Relaxed structures from a DFT study of Ta(NH3)F4 adsorbed on N-terminated ε-TaN(10-11)

They can include metastable forms and reference structures, such as a clean host or a free molecule. Learned potentials proposed many of the starting structures, and made any amorphous part.

A slab (F4H3N49Ta49), relaxed in rev-vdW-DF2 with the first 56 atoms held:
105
Lattice="10.7408 0 0 0 10.4199 0 0 0 27.5" pbc="T T F"
N 3.712 1.023 6
N 9.083 3.628 6
N 3.712 6.233 6
N 9.083 8.838 6
Ta 5.541 0 6.553
Ta 0.17 2.605 6.553
Ta 5.541 5.21 6.553
Ta 0.17 7.815 6.553
Ta 2.224 0 6.961
N 7.594 0.559 6.961
Ta 7.594 2.605 6.961
N 2.224 3.164 6.961
Ta 2.224 5.21 6.961
N 7.594 5.769 6.961
Ta 7.594 7.815 6.961
N 2.224 8.374 6.961
Ta 9.648 0 7.369
Ta 4.277 2.605 7.369
Ta 9.648 5.21 7.369
Ta 4.277 7.815 7.369
N 0.735 1.023 7.922
N 6.106 3.628 7.922
N 0.735 6.233 7.922
N 6.106 8.838 7.922
N 5.292 1.023 8.447
N 10.662 3.628 8.447
N 5.292 6.233 8.447
N 10.662 8.838 8.447
Ta 7.12 0 9
Ta 1.75 2.605 9
Ta 7.12 5.21 9
Ta 1.75 7.815 9
Ta 3.803 0 9.408
N 9.174 0.559 9.408
Ta 9.174 2.605 9.408
N 3.803 3.164 9.408
Ta 3.803 5.21 9.408
N 9.174 5.769 9.408
Ta 9.174 7.815 9.408
N 3.803 8.374 9.408
Ta 0.486 0 9.816
Ta 5.857 2.605 9.816
Ta 0.486 5.21 9.816
Ta 5.857 7.815 9.816
N 2.315 1.023 10.369
N 7.685 3.628 10.369
N 2.315 6.233 10.369
N 7.685 8.838 10.369
N 6.872 1.023 10.894
N 1.501 3.628 10.894
N 6.872 6.233 10.894
N 1.501 8.838 10.894
Ta 8.7 0 11.447
Ta 3.33 2.605 11.447
Ta 8.7 5.21 11.447
Ta 3.33 7.815 11.447
N 0.012 0.571 11.817
Ta 5.393 5.197 11.849
Ta 5.39 10.41 11.841
Ta 0.018 2.603 11.856
N 5.391 3.155 11.861
N 0.014 5.767 11.864
Ta 0.019 7.809 11.865
N 5.378 8.371 11.854
Ta 7.451 2.613 12.283
Ta 2.073 5.213 12.26
Ta 7.435 7.812 12.267
Ta 2.063 10.411 12.259
N 3.907 1.016 12.79
N 9.269 3.629 12.824
N 3.905 6.23 12.784
N 9.267 8.832 12.816
N 3.057 3.613 13.327
N 3.026 8.799 13.35
N 8.391 0.996 13.353
N 8.42 6.208 13.352
Ta 10.322 0.028 13.867
Ta 4.999 2.61 13.943
Ta 10.366 5.217 13.937
Ta 4.958 7.832 13.922
Ta 1.535 2.587 14.25
N 1.625 0.577 14.29
N 7.019 3.209 14.324
Ta 6.853 5.212 14.27
N 1.637 5.838 14.309
Ta 1.451 7.845 14.296
N 6.972 8.37 14.294
Ta 6.905 10.376 14.361
Ta 3.716 0.041 14.598
Ta 3.719 5.247 14.591
Ta 9.046 7.811 14.642
Ta 9.135 2.569 14.69
N 0.06 3.569 15.132
N 5.328 0.986 15.158
N 5.36 6.19 15.16
N 10.727 8.917 15.29
F 7.41 10.309 16.445
Ta 9.497 10.117 16.527
F 8.926 1.853 16.627
F 8.764 8.199 16.742
F 0.366 0.23 17.405
N 8.704 0.094 18.684
H 8.26 1.019 18.661
H 7.992 9.835 18.965
H 9.448 0.112 19.386

A slab (F4H3N49Ta49), relaxed in rev-vdW-DF2 with the first 56 atoms held:
105
Lattice="10.7408 0 0 0 10.4199 0 0 0 27.5" pbc="T T F"
N 3.712 1.023 6
N 9.083 3.628 6
N 3.712 6.233 6
N 9.083 8.838 6
Ta 5.541 0 6.553
Ta 0.17 2.605 6.553
Ta 5.541 5.21 6.553
Ta 0.17 7.815 6.553
Ta 2.224 0 6.961
N 7.594 0.559 6.961
Ta 7.594 2.605 6.961
N 2.224 3.164 6.961
Ta 2.224 5.21 6.961
N 7.594 5.769 6.961
Ta 7.594 7.815 6.961
N 2.224 8.374 6.961
Ta 9.648 0 7.369
Ta 4.277 2.605 7.369
Ta 9.648 5.21 7.369
Ta 4.277 7.815 7.369
N 0.735 1.023 7.922
N 6.106 3.628 7.922
N 0.735 6.233 7.922
N 6.106 8.838 7.922
N 5.292 1.023 8.447
N 10.662 3.628 8.447
N 5.292 6.233 8.447
N 10.662 8.838 8.447
Ta 7.12 0 9
Ta 1.75 2.605 9
Ta 7.12 5.21 9
Ta 1.75 7.815 9
Ta 3.803 0 9.408
N 9.174 0.559 9.408
Ta 9.174 2.605 9.408
N 3.803 3.164 9.408
Ta 3.803 5.21 9.408
N 9.174 5.769 9.408
Ta 9.174 7.815 9.408
N 3.803 8.374 9.408
Ta 0.486 0 9.816
Ta 5.857 2.605 9.816
Ta 0.486 5.21 9.816
Ta 5.857 7.815 9.816
N 2.315 1.023 10.369
N 7.685 3.628 10.369
N 2.315 6.233 10.369
N 7.685 8.838 10.369
N 6.872 1.023 10.894
N 1.501 3.628 10.894
N 6.872 6.233 10.894
N 1.501 8.838 10.894
Ta 8.7 0 11.447
Ta 3.33 2.605 11.447
Ta 8.7 5.21 11.447
Ta 3.33 7.815 11.447
Ta 0.02 2.596 11.84
N 5.384 3.175 11.819
Ta 0.023 7.802 11.849
N 0.008 0.557 11.854
Ta 5.386 5.208 11.855
N 0.02 5.761 11.86
N 5.384 8.373 11.867
Ta 5.389 10.416 11.869
Ta 7.436 2.592 12.262
Ta 2.082 5.22 12.281
Ta 7.443 7.822 12.262
Ta 2.066 10.418 12.265
N 3.893 1.02 12.815
N 9.277 3.623 12.788
N 3.9 6.233 12.83
N 9.275 8.835 12.785
N 3.018 3.603 13.333
N 8.433 6.223 13.324
N 8.393 0.978 13.353
N 3.052 8.81 13.359
Ta 10.331 0.018 13.919
Ta 4.952 2.643 13.862
Ta 10.373 5.214 13.942
Ta 4.999 7.82 13.94
Ta 6.906 5.199 14.232
Ta 6.806 0.042 14.311
N 1.601 0.555 14.287
N 6.997 3.185 14.304
N 1.651 5.812 14.324
Ta 1.476 7.814 14.267
N 7.006 8.455 14.311
Ta 1.557 2.562 14.379
Ta 3.667 0.001 14.644
Ta 9.11 2.635 14.593
Ta 9.091 7.851 14.592
Ta 3.759 5.143 14.694
N 5.431 6.158 15.136
N 10.709 3.59 15.152
N 10.729 8.795 15.156
N 5.329 1.132 15.336
Ta 4.042 2.296 16.541
F 1.999 2.49 16.489
H 6.723 3.02 16.524
F 3.54 4.433 16.644
F 3.336 0.343 16.682
N 5.971 3.214 17.202
H 5.869 4.234 17.282
H 6.223 2.853 18.129
F 3.914 2.284 18.479

A slab (F4H3N49Ta49), relaxed in rev-vdW-DF2 with the first 56 atoms held:
105
Lattice="10.7408 0 0 0 10.4199 0 0 0 27.5" pbc="T T F"
N 3.712 1.023 6
N 9.083 3.628 6
N 3.712 6.233 6
N 9.083 8.838 6
Ta 5.541 0 6.553
Ta 0.17 2.605 6.553
Ta 5.541 5.21 6.553
Ta 0.17 7.815 6.553
Ta 2.224 0 6.961
N 7.594 0.559 6.961
Ta 7.594 2.605 6.961
N 2.224 3.164 6.961
Ta 2.224 5.21 6.961
N 7.594 5.769 6.961
Ta 7.594 7.815 6.961
N 2.224 8.374 6.961
Ta 9.648 0 7.369
Ta 4.277 2.605 7.369
Ta 9.648 5.21 7.369
Ta 4.277 7.815 7.369
N 0.735 1.023 7.922
N 6.106 3.628 7.922
N 0.735 6.233 7.922
N 6.106 8.838 7.922
N 5.292 1.023 8.447
N 10.662 3.628 8.447
N 5.292 6.233 8.447
N 10.662 8.838 8.447
Ta 7.12 0 9
Ta 1.75 2.605 9
Ta 7.12 5.21 9
Ta 1.75 7.815 9
Ta 3.803 0 9.408
N 9.174 0.559 9.408
Ta 9.174 2.605 9.408
N 3.803 3.164 9.408
Ta 3.803 5.21 9.408
N 9.174 5.769 9.408
Ta 9.174 7.815 9.408
N 3.803 8.374 9.408
Ta 0.486 0 9.816
Ta 5.857 2.605 9.816
Ta 0.486 5.21 9.816
Ta 5.857 7.815 9.816
N 2.315 1.023 10.369
N 7.685 3.628 10.369
N 2.315 6.233 10.369
N 7.685 8.838 10.369
N 6.872 1.023 10.894
N 1.501 3.628 10.894
N 6.872 6.233 10.894
N 1.501 8.838 10.894
Ta 8.7 0 11.447
Ta 3.33 2.605 11.447
Ta 8.7 5.21 11.447
Ta 3.33 7.815 11.447
Ta 5.4 5.184 11.85
N 5.383 8.355 11.844
N 0.014 0.557 11.86
Ta 0.027 2.595 11.867
N 5.382 3.146 11.864
N 0.016 5.773 11.851
Ta 0.021 7.814 11.856
Ta 5.386 10.401 11.851
Ta 7.434 2.612 12.265
Ta 2.074 5.205 12.267
Ta 7.436 7.808 12.259
Ta 2.067 10.411 12.285
N 3.894 1.009 12.81
N 9.272 3.637 12.795
N 3.916 6.215 12.785
N 9.266 8.85 12.785
N 3.022 3.592 13.345
N 8.431 6.233 13.328
N 3.069 8.798 13.325
N 8.402 1.013 13.389
Ta 10.268 0.01 13.89
Ta 4.981 2.591 13.937
Ta 10.341 5.245 13.927
Ta 4.986 7.799 13.918
Ta 6.834 10.367 14.227
N 1.596 0.547 14.342
N 6.992 3.206 14.315
Ta 6.891 5.222 14.27
N 1.659 5.818 14.316
Ta 1.524 7.821 14.27
N 7.007 8.354 14.331
Ta 1.536 2.628 14.384
Ta 9.041 2.728 14.624
Ta 3.732 5.233 14.595
Ta 9.1 7.859 14.585
Ta 3.736 10.348 14.66
N 5.418 0.959 15.128
N 10.733 3.652 15.137
N 5.382 6.166 15.168
N 10.733 8.871 15.353
F 9.629 1.057 15.762
Ta 1.211 10.124 16.324
F 1.34 1.771 16.465
F 3.237 0.032 16.701
H 2.863 8.011 17.281
H 1.295 7.475 17.393
N 1.905 8.292 17.517
F 0.352 10.261 18.049
H 1.856 8.556 18.51

A slab (F4H3N49Ta49), relaxed in rev-vdW-DF2 with the first 56 atoms held:
105
Lattice="10.7408 0 0 0 10.4199 0 0 0 27.5" pbc="T T F"
N 3.712 1.023 6
N 9.083 3.628 6
N 3.712 6.233 6
N 9.083 8.838 6
Ta 5.541 0 6.553
Ta 0.17 2.605 6.553
Ta 5.541 5.21 6.553
Ta 0.17 7.815 6.553
Ta 2.224 0 6.961
N 7.594 0.559 6.961
Ta 7.594 2.605 6.961
N 2.224 3.164 6.961
Ta 2.224 5.21 6.961
N 7.594 5.769 6.961
Ta 7.594 7.815 6.961
N 2.224 8.374 6.961
Ta 9.648 0 7.369
Ta 4.277 2.605 7.369
Ta 9.648 5.21 7.369
Ta 4.277 7.815 7.369
N 0.735 1.023 7.922
N 6.106 3.628 7.922
N 0.735 6.233 7.922
N 6.106 8.838 7.922
N 5.292 1.023 8.447
N 10.662 3.628 8.447
N 5.292 6.233 8.447
N 10.662 8.838 8.447
Ta 7.12 0 9
Ta 1.75 2.605 9
Ta 7.12 5.21 9
Ta 1.75 7.815 9
Ta 3.803 0 9.408
N 9.174 0.559 9.408
Ta 9.174 2.605 9.408
N 3.803 3.164 9.408
Ta 3.803 5.21 9.408
N 9.174 5.769 9.408
Ta 9.174 7.815 9.408
N 3.803 8.374 9.408
Ta 0.486 0 9.816
Ta 5.857 2.605 9.816
Ta 0.486 5.21 9.816
Ta 5.857 7.815 9.816
N 2.315 1.023 10.369
N 7.685 3.628 10.369
N 2.315 6.233 10.369
N 7.685 8.838 10.369
N 6.872 1.023 10.894
N 1.501 3.628 10.894
N 6.872 6.233 10.894
N 1.501 8.838 10.894
Ta 8.7 0 11.447
Ta 3.33 2.605 11.447
Ta 8.7 5.21 11.447
Ta 3.33 7.815 11.447
N 0.015 0.57 11.818
Ta 5.392 5.197 11.849
Ta 0.015 2.602 11.858
N 5.39 3.156 11.865
N 0.013 5.77 11.864
Ta 0.017 7.811 11.863
N 5.378 8.364 11.855
Ta 5.393 10.405 11.85
Ta 7.452 2.615 12.279
Ta 2.067 5.212 12.263
Ta 7.435 7.809 12.263
Ta 2.067 10.411 12.258
N 3.911 1.02 12.792
N 9.268 3.636 12.82
N 3.9 6.227 12.789
N 9.259 8.837 12.807
N 3.047 3.609 13.333
N 3.029 8.797 13.348
N 8.408 0.997 13.355
N 8.423 6.217 13.372
Ta 10.324 0.02 13.867
Ta 4.991 2.622 13.943
Ta 10.36 5.215 13.939
Ta 4.956 7.829 13.924
N 1.633 0.573 14.288
Ta 1.524 2.581 14.263
N 7.002 3.216 14.302
Ta 6.845 5.21 14.264
N 1.63 5.832 14.312
Ta 1.456 7.839 14.294
N 6.964 8.385 14.283
Ta 6.861 10.393 14.286
Ta 3.721 0.033 14.595
Ta 3.718 5.241 14.593
Ta 9.021 7.855 14.647
Ta 9.129 2.557 14.682
N 0.039 3.564 15.145
N 5.372 0.961 15.153
N 5.357 6.19 15.157
N 0.006 8.932 15.296
F 8.59 1.676 16.441
F 8.646 8.206 16.636
Ta 9.678 10.149 16.673
F 0.333 0.851 17.289
H 10.619 7.769 17.814
H 1.068 8.911 18.024
N 0.058 8.746 18.065
F 8.412 10.259 18.113
H 10.48 8.894 19.029

A slab (F4H3N49Ta49), relaxed in rev-vdW-DF2 with the first 56 atoms held:
105
Lattice="10.7408 0 0 0 10.4199 0 0 0 27.5" pbc="T T F"
N 3.712 1.023 6
N 9.083 3.628 6
N 3.712 6.233 6
N 9.083 8.838 6
Ta 5.541 0 6.553
Ta 0.17 2.605 6.553
Ta 5.541 5.21 6.553
Ta 0.17 7.815 6.553
Ta 2.224 0 6.961
N 7.594 0.559 6.961
Ta 7.594 2.605 6.961
N 2.224 3.164 6.961
Ta 2.224 5.21 6.961
N 7.594 5.769 6.961
Ta 7.594 7.815 6.961
N 2.224 8.374 6.961
Ta 9.648 0 7.369
Ta 4.277 2.605 7.369
Ta 9.648 5.21 7.369
Ta 4.277 7.815 7.369
N 0.735 1.023 7.922
N 6.106 3.628 7.922
N 0.735 6.233 7.922
N 6.106 8.838 7.922
N 5.292 1.023 8.447
N 10.662 3.628 8.447
N 5.292 6.233 8.447
N 10.662 8.838 8.447
Ta 7.12 0 9
Ta 1.75 2.605 9
Ta 7.12 5.21 9
Ta 1.75 7.815 9
Ta 3.803 0 9.408
N 9.174 0.559 9.408
Ta 9.174 2.605 9.408
N 3.803 3.164 9.408
Ta 3.803 5.21 9.408
N 9.174 5.769 9.408
Ta 9.174 7.815 9.408
N 3.803 8.374 9.408
Ta 0.486 0 9.816
Ta 5.857 2.605 9.816
Ta 0.486 5.21 9.816
Ta 5.857 7.815 9.816
N 2.315 1.023 10.369
N 7.685 3.628 10.369
N 2.315 6.233 10.369
N 7.685 8.838 10.369
N 6.872 1.023 10.894
N 1.501 3.628 10.894
N 6.872 6.233 10.894
N 1.501 8.838 10.894
Ta 8.7 0 11.447
Ta 3.33 2.605 11.447
Ta 8.7 5.21 11.447
Ta 3.33 7.815 11.447
Ta 0.021 2.589 11.85
N 5.38 3.166 11.846
N 0.007 5.756 11.839
Ta 0.02 7.797 11.842
N 5.4 8.374 11.844
N 0.006 0.551 11.853
Ta 5.392 5.208 11.85
Ta 5.4 10.407 11.862
Ta 2.062 0.01 12.257
Ta 7.436 2.602 12.27
Ta 2.063 5.201 12.258
Ta 7.446 7.795 12.304
N 3.903 1.027 12.788
N 9.273 3.618 12.789
N 3.886 6.246 12.783
N 9.28 8.829 12.799
N 3.055 3.616 13.343
N 3.042 8.845 13.309
N 8.373 0.976 13.351
N 8.434 6.179 13.421
Ta 10.359 0.024 13.928
Ta 4.977 2.632 13.925
Ta 10.375 5.214 13.904
Ta 4.909 7.885 13.886
Ta 1.533 7.787 14.247
N 1.633 0.615 14.309
Ta 1.496 2.619 14.266
N 7.016 3.18 14.321
Ta 6.853 5.153 14.31
N 1.644 5.761 14.328
Ta 6.866 0.003 14.379
N 6.997 8.343 14.376
Ta 3.711 0.054 14.582
Ta 9.115 2.61 14.587
Ta 3.725 5.282 14.567
Ta 9.182 7.85 14.671
N 0.103 8.82 15.125
N 5.335 1.038 15.157
N 10.736 3.597 15.159
N 5.317 6.321 15.332
F 7.589 5.798 16.181
Ta 6.438 7.621 16.402
F 8.552 7.957 16.599
F 6.611 9.596 16.648
H 3.659 8.006 16.762
N 4.465 8.104 17.402
H 4.489 9.077 17.73
F 6.599 7.075 18.242
H 4.356 7.501 18.228
